Relaxed structures from a DFT study of Pt(MeCp)(CH3)2 adsorbed on Pt(111)

They can include metastable forms and reference structures, such as a clean host or a free molecule. Learned potentials proposed many of the starting structures, and made any amorphous part.

A slab (C8H13Pt77), relaxed in rev-vdW-DF2 with the first 38 atoms held:
98
Lattice="12.1874 0 0 -6.0937 10.5546 0 0 0 25" pbc="T T F"
Pt 0 0 6
Pt 4.811 0.555 6
Pt 9.622 1.111 6
Pt 2.245 1.667 6
Pt 7.056 2.222 6
Pt -0.321 2.777 6
Pt 4.49 3.333 6
Pt 9.301 3.889 6
Pt 1.924 4.444 6
Pt 6.735 5 6
Pt -0.641 5.555 6
Pt 4.169 6.111 6
Pt -3.207 6.666 6
Pt 1.604 7.222 6
Pt 6.414 7.777 6
Pt -0.962 8.333 6
Pt 3.849 8.888 6
Pt -3.528 9.444 6
Pt 1.283 9.999 6
Pt 3.207 0.37 8.283
Pt 8.018 0.926 8.283
Pt 0.641 1.481 8.283
Pt 5.452 2.037 8.283
Pt 10.263 2.592 8.283
Pt 2.886 3.148 8.283
Pt 7.697 3.703 8.283
Pt 0.321 4.259 8.283
Pt 5.132 4.814 8.283
Pt -2.245 5.37 8.283
Pt 2.566 5.925 8.283
Pt 7.377 6.481 8.283
Pt 0 7.036 8.283
Pt 4.811 7.592 8.283
Pt -2.566 8.147 8.283
Pt 2.245 8.703 8.283
Pt -5.132 9.258 8.283
Pt -0.321 9.814 8.283
Pt 4.49 10.369 8.283
Pt 1.611 0.18 10.531
Pt 6.422 0.731 10.532
Pt 11.239 1.296 10.528
Pt 3.855 1.837 10.534
Pt 8.673 2.411 10.532
Pt 6.096 3.519 10.528
Pt 8.355 5.182 10.535
Pt 5.779 6.291 10.526
Pt -4.164 7.954 10.543
Pt 5.455 9.06 10.54
Pt -1.914 9.615 10.529
Pt 2.889 10.185 10.53
Pt 1.299 2.984 10.587
Pt -1.258 4.095 10.561
Pt 3.487 4.604 10.587
Pt 0.986 5.737 10.6
Pt -1.579 6.836 10.562
Pt 3.184 7.393 10.602
Pt 0.663 8.493 10.573
Pt 4.837 0.552 12.839
Pt 9.63 1.133 12.832
Pt 2.276 1.622 12.828
Pt 7.086 2.222 12.83
Pt -0.326 2.734 12.798
Pt 4.559 3.284 12.82
Pt 9.32 3.892 12.83
Pt 6.796 4.986 12.836
Pt 4.275 6.033 12.779
Pt -3.198 6.675 12.836
Pt -0.974 8.373 12.822
Pt 3.882 8.968 12.811
Pt -3.514 9.433 12.836
Pt 1.294 10.031 12.836
Pt -6.055 10.55 12.834
Pt -0.621 5.579 12.92
Pt 6.429 7.774 12.864
Pt 1.591 7.271 13.039
Pt 2.02 4.407 13.09
C 0.075 5.616 14.895
C 0.926 4.405 15.003
C 1.028 6.776 15.037
Pt 3.819 7.407 14.97
H 0.504 3.422 15.238
C 2.289 4.749 15.298
H -0.848 5.642 15.494
H 0.618 7.684 15.492
H 4.289 3.998 15.64
H 3.013 2.757 15.71
C 2.295 6.221 15.656
C 3.252 3.802 15.95
H 5.681 5.887 15.954
H 2.402 9.358 15.987
C 5.188 6.778 16.368
C 3.318 8.874 16.356
H 4.142 9.602 16.374
H 5.922 7.587 16.494
H 2.307 6.314 16.761
H 3.201 3.936 17.047
H 4.708 6.55 17.331
H 3.163 8.451 17.358

A slab (C8H13Pt77), relaxed in rev-vdW-DF2 with the first 38 atoms held:
98
Lattice="12.1874 0 0 -6.0937 10.5546 0 0 0 25" pbc="T T F"
Pt 0 0 6
Pt 4.811 0.555 6
Pt 9.622 1.111 6
Pt 2.245 1.667 6
Pt 7.056 2.222 6
Pt -0.321 2.777 6
Pt 4.49 3.333 6
Pt 9.301 3.889 6
Pt 1.924 4.444 6
Pt 6.735 5 6
Pt -0.641 5.555 6
Pt 4.169 6.111 6
Pt -3.207 6.666 6
Pt 1.604 7.222 6
Pt 6.414 7.777 6
Pt -0.962 8.333 6
Pt 3.849 8.888 6
Pt -3.528 9.444 6
Pt 1.283 9.999 6
Pt 3.207 0.37 8.283
Pt 8.018 0.926 8.283
Pt 0.641 1.481 8.283
Pt 5.452 2.037 8.283
Pt 10.263 2.592 8.283
Pt 2.886 3.148 8.283
Pt 7.697 3.703 8.283
Pt 0.321 4.259 8.283
Pt 5.132 4.814 8.283
Pt -2.245 5.37 8.283
Pt 2.566 5.925 8.283
Pt 7.377 6.481 8.283
Pt 0 7.036 8.283
Pt 4.811 7.592 8.283
Pt -2.566 8.147 8.283
Pt 2.245 8.703 8.283
Pt -5.132 9.258 8.283
Pt -0.321 9.814 8.283
Pt 4.49 10.369 8.283
Pt 1.603 0.168 10.531
Pt 6.415 0.735 10.526
Pt 11.227 1.289 10.531
Pt 3.853 1.844 10.53
Pt 1.274 2.955 10.533
Pt 3.52 4.625 10.533
Pt 0.956 5.734 10.529
Pt 3.21 7.398 10.529
Pt 0.642 8.515 10.544
Pt 5.451 9.057 10.527
Pt -1.929 9.613 10.537
Pt 2.883 10.184 10.542
Pt 8.667 2.434 10.6
Pt 6.1 3.562 10.584
Pt -1.307 4.066 10.571
Pt 8.332 5.166 10.601
Pt 5.793 6.268 10.59
Pt -1.618 6.836 10.56
Pt -4.158 7.928 10.561
Pt 4.779 0.52 12.833
Pt 9.678 1.047 12.815
Pt 2.233 1.649 12.83
Pt 6.95 2.175 12.777
Pt -0.296 2.757 12.835
Pt 4.425 3.307 12.818
Pt 1.919 4.43 12.837
Pt -0.594 5.549 12.818
Pt 4.127 6.112 12.83
Pt 1.6 7.221 12.835
Pt 6.386 7.814 12.801
Pt -0.951 8.327 12.834
Pt 3.836 8.861 12.838
Pt -3.531 9.437 12.831
Pt -6.076 10.545 12.834
Pt -3.188 6.645 12.916
Pt 1.282 9.992 12.865
Pt 9.354 3.878 13.042
Pt 6.666 4.947 13.09
C 8.69 6.026 14.893
Pt 8.355 1.885 14.976
C 9.215 4.62 15.036
C 7.215 5.896 15
H 6.576 6.754 15.233
C 6.83 4.545 15.299
H -1.981 4.52 15.49
H -3.014 6.812 15.492
H 5.174 3.194 15.637
C 8.1 3.803 15.657
H 4.744 4.921 15.712
H 6.099 1.046 15.953
H 10.748 2.13 16.004
C 5.527 4.188 15.951
H 10.088 0.497 16.376
C 7.115 1.028 16.373
C 9.87 1.575 16.366
H 1.35 10.542 16.51
H 8.176 3.747 16.762
H 5.667 4.161 17.047
H 7.154 1.564 17.332
H 9.576 1.914 17.369

A slab (C8H13Pt77), relaxed in rev-vdW-DF2 with the first 38 atoms held:
98
Lattice="12.1874 0 0 -6.0937 10.5546 0 0 0 25" pbc="T T F"
Pt 0 0 6
Pt 4.811 0.555 6
Pt 9.622 1.111 6
Pt 2.245 1.667 6
Pt 7.056 2.222 6
Pt -0.321 2.777 6
Pt 4.49 3.333 6
Pt 9.301 3.889 6
Pt 1.924 4.444 6
Pt 6.735 5 6
Pt -0.641 5.555 6
Pt 4.169 6.111 6
Pt -3.207 6.666 6
Pt 1.604 7.222 6
Pt 6.414 7.777 6
Pt -0.962 8.333 6
Pt 3.849 8.888 6
Pt -3.528 9.444 6
Pt 1.283 9.999 6
Pt 3.207 0.37 8.283
Pt 8.018 0.926 8.283
Pt 0.641 1.481 8.283
Pt 5.452 2.037 8.283
Pt 10.263 2.592 8.283
Pt 2.886 3.148 8.283
Pt 7.697 3.703 8.283
Pt 0.321 4.259 8.283
Pt 5.132 4.814 8.283
Pt -2.245 5.37 8.283
Pt 2.566 5.925 8.283
Pt 7.377 6.481 8.283
Pt 0 7.036 8.283
Pt 4.811 7.592 8.283
Pt -2.566 8.147 8.283
Pt 2.245 8.703 8.283
Pt -5.132 9.258 8.283
Pt -0.321 9.814 8.283
Pt 4.49 10.369 8.283
Pt 3.857 1.849 10.52
Pt 6.112 3.512 10.531
Pt 3.528 4.621 10.53
Pt 8.352 5.171 10.524
Pt 0.962 5.749 10.536
Pt 5.782 6.296 10.53
Pt -1.602 6.848 10.534
Pt 3.217 7.411 10.527
Pt -4.165 7.959 10.532
Pt 0.647 8.524 10.536
Pt -1.933 9.637 10.546
Pt 1.572 0.185 10.599
Pt 6.412 0.735 10.551
Pt 11.244 1.297 10.606
Pt 8.682 2.377 10.569
Pt 1.234 2.979 10.572
Pt -1.27 4.046 10.591
Pt 5.469 9.095 10.57
Pt 2.903 10.201 10.561
Pt 2.317 1.767 12.745
Pt 7.059 2.223 12.837
Pt 4.532 3.359 12.83
Pt 9.273 3.923 12.806
Pt 1.97 4.511 12.83
Pt 6.744 4.996 12.834
Pt -0.627 5.601 12.83
Pt 4.198 6.116 12.826
Pt -3.192 6.655 12.836
Pt 1.61 7.238 12.834
Pt 6.433 7.743 12.829
Pt -0.94 8.347 12.834
Pt 3.841 8.848 12.809
Pt -3.495 9.376 12.831
Pt 1.283 10.004 12.838
Pt 4.814 0.561 12.878
Pt 9.645 1.087 12.94
Pt -0.243 2.826 13.066
Pt 6.085 10.491 13.062
C 10.358 1.217 14.912
Pt 2.287 0.4 14.967
C -1.272 2.589 14.996
C 11.534 0.272 15.087
C 0.14 2.535 15.223
H -1.896 3.456 15.229
H 4.224 9.064 15.416
H 9.465 0.998 15.518
C 0.487 1.127 15.634
H 0.711 3.386 15.597
H 5.946 8.818 15.778
C 5.127 9.546 15.828
H 3.252 2.642 15.86
H -4.057 8.582 16.052
H 4.321 1.278 16.343
C 3.281 1.629 16.289
C -3.626 9.51 16.452
H -2.551 9.37 16.641
H 0.537 1.078 16.741
H 4.934 9.779 16.893
H 2.819 1.607 17.286
H -4.135 9.813 17.378

A slab (C8H13Pt77), relaxed in rev-vdW-DF2 with the first 38 atoms held:
98
Lattice="12.1874 0 0 -6.0937 10.5546 0 0 0 25" pbc="T T F"
Pt 0 0 6
Pt 4.811 0.555 6
Pt 9.622 1.111 6
Pt 2.245 1.667 6
Pt 7.056 2.222 6
Pt -0.321 2.777 6
Pt 4.49 3.333 6
Pt 9.301 3.889 6
Pt 1.924 4.444 6
Pt 6.735 5 6
Pt -0.641 5.555 6
Pt 4.169 6.111 6
Pt -3.207 6.666 6
Pt 1.604 7.222 6
Pt 6.414 7.777 6
Pt -0.962 8.333 6
Pt 3.849 8.888 6
Pt -3.528 9.444 6
Pt 1.283 9.999 6
Pt 3.207 0.37 8.283
Pt 8.018 0.926 8.283
Pt 0.641 1.481 8.283
Pt 5.452 2.037 8.283
Pt 10.263 2.592 8.283
Pt 2.886 3.148 8.283
Pt 7.697 3.703 8.283
Pt 0.321 4.259 8.283
Pt 5.132 4.814 8.283
Pt -2.245 5.37 8.283
Pt 2.566 5.925 8.283
Pt 7.377 6.481 8.283
Pt 0 7.036 8.283
Pt 4.811 7.592 8.283
Pt -2.566 8.147 8.283
Pt 2.245 8.703 8.283
Pt -5.132 9.258 8.283
Pt -0.321 9.814 8.283
Pt 4.49 10.369 8.283
Pt 6.42 0.75 10.522
Pt 11.229 1.273 10.512
Pt 8.661 2.417 10.544
Pt -1.273 4.062 10.542
Pt 8.343 5.169 10.544
Pt 5.783 6.287 10.537
Pt -1.595 6.846 10.521
Pt 3.212 7.399 10.533
Pt -4.162 7.961 10.53
Pt 0.648 8.509 10.532
Pt 5.471 9.067 10.534
Pt -1.925 9.627 10.525
Pt 2.891 10.18 10.531
Pt 1.629 0.225 10.602
Pt 3.826 1.865 10.611
Pt 1.319 2.961 10.613
Pt 6.054 3.512 10.582
Pt 3.525 4.625 10.581
Pt 0.988 5.704 10.582
Pt 4.871 0.527 12.774
Pt 9.627 1.105 12.822
Pt 7.083 2.233 12.835
Pt -0.326 2.703 12.758
Pt 6.763 5.002 12.841
Pt -0.644 5.636 12.804
Pt 4.207 6.157 12.821
Pt -3.2 6.666 12.83
Pt 1.623 7.268 12.837
Pt 6.437 7.774 12.838
Pt -0.948 8.348 12.827
Pt 3.859 8.895 12.829
Pt -3.517 9.404 12.832
Pt 1.311 10.013 12.828
Pt 6.087 10.516 12.831
Pt 9.327 3.9 12.886
Pt 4.497 3.361 12.979
Pt 1.952 4.525 13.028
Pt 2.251 1.608 13.124
C 3.74 3.271 14.95
Pt -0.372 4.106 14.966
C 2.542 4.185 15.034
C 3.205 1.884 15.117
C 1.775 1.946 15.249
H 5.039 0.726 15.294
H 2.718 5.166 15.49
H 1.202 1.103 15.64
C 1.413 3.357 15.621
H 4.618 3.538 15.559
H -2.552 10.363 15.642
C 4.028 0.79 15.731
H 10.654 2.035 15.996
H 0.473 6.356 16
C -1.423 3.058 16.387
C -0.28 5.642 16.364
H -1.271 6.119 16.385
H 9.776 3.531 16.483
H 1.377 3.429 16.727
H 4.147 1.023 16.806
H -0.91 3.055 17.359
H -0.015 5.268 17.363

A slab (C8H13Pt77), relaxed in rev-vdW-DF2 with the first 38 atoms held:
98
Lattice="12.1874 0 0 -6.0937 10.5546 0 0 0 25" pbc="T T F"
Pt 0 0 6
Pt 4.811 0.555 6
Pt 9.622 1.111 6
Pt 2.245 1.667 6
Pt 7.056 2.222 6
Pt -0.321 2.777 6
Pt 4.49 3.333 6
Pt 9.301 3.889 6
Pt 1.924 4.444 6
Pt 6.735 5 6
Pt -0.641 5.555 6
Pt 4.169 6.111 6
Pt -3.207 6.666 6
Pt 1.604 7.222 6
Pt 6.414 7.777 6
Pt -0.962 8.333 6
Pt 3.849 8.888 6
Pt -3.528 9.444 6
Pt 1.283 9.999 6
Pt 3.207 0.37 8.283
Pt 8.018 0.926 8.283
Pt 0.641 1.481 8.283
Pt 5.452 2.037 8.283
Pt 10.263 2.592 8.283
Pt 2.886 3.148 8.283
Pt 7.697 3.703 8.283
Pt 0.321 4.259 8.283
Pt 5.132 4.814 8.283
Pt -2.245 5.37 8.283
Pt 2.566 5.925 8.283
Pt 7.377 6.481 8.283
Pt 0 7.036 8.283
Pt 4.811 7.592 8.283
Pt -2.566 8.147 8.283
Pt 2.245 8.703 8.283
Pt -5.132 9.258 8.283
Pt -0.321 9.814 8.283
Pt 4.49 10.369 8.283
Pt 1.61 0.176 10.523
Pt 6.42 0.735 10.528
Pt 3.856 1.845 10.532
Pt 1.29 2.955 10.535
Pt 6.097 3.518 10.529
Pt -1.279 4.068 10.535
Pt 3.531 4.636 10.537
Pt 8.343 5.173 10.537
Pt 0.978 5.74 10.537
Pt 5.772 6.288 10.537
Pt -1.597 6.845 10.544
Pt -4.169 7.955 10.533
Pt -1.912 9.614 10.546
Pt 11.212 1.292 10.561
Pt 8.674 2.38 10.572
Pt 3.23 7.443 10.62
Pt 0.655 8.508 10.555
Pt 5.433 9.062 10.585
Pt 2.913 10.176 10.583
Pt 0.087 0.008 12.777
Pt 4.801 0.566 12.834
Pt 2.272 1.666 12.834
Pt 7.038 2.249 12.821
Pt -0.295 2.788 12.822
Pt 4.497 3.321 12.837
Pt 9.31 3.897 12.839
Pt 1.944 4.426 12.84
Pt 6.749 4.989 12.841
Pt -0.638 5.532 12.826
Pt -3.195 6.648 12.84
Pt 6.461 7.734 12.823
Pt -3.503 9.429 12.836
Pt 1.261 10.055 12.799
Pt 4.199 6.057 12.854
Pt 1.623 7.161 12.853
Pt -0.995 8.299 12.868
Pt 9.615 1.123 12.957
Pt 3.876 8.829 13.088
Pt 0.618 8.615 14.94
C 4.535 9.835 14.953
C 9.928 0.586 15.066
H 5.618 9.746 15.092
C 3.608 8.796 15.289
H 10.478 1.489 15.355
C 8.646 0.328 15.642
H 6.817 1.452 15.583
H 3.913 7.802 15.62
C 2.364 9.439 15.826
H -0.982 10.403 15.928
H -0.211 6.381 16.028
H 1.587 6.42 15.989
C 7.745 1.38 16.178
H 8.227 2.367 16.156
C 0.68 6.992 16.233
H -1.606 8.763 16.318
C -0.714 9.405 16.306
H 2.15 9.174 16.875
H 7.44 1.137 17.209
H 0.69 7.311 17.285
H -0.281 9.47 17.315
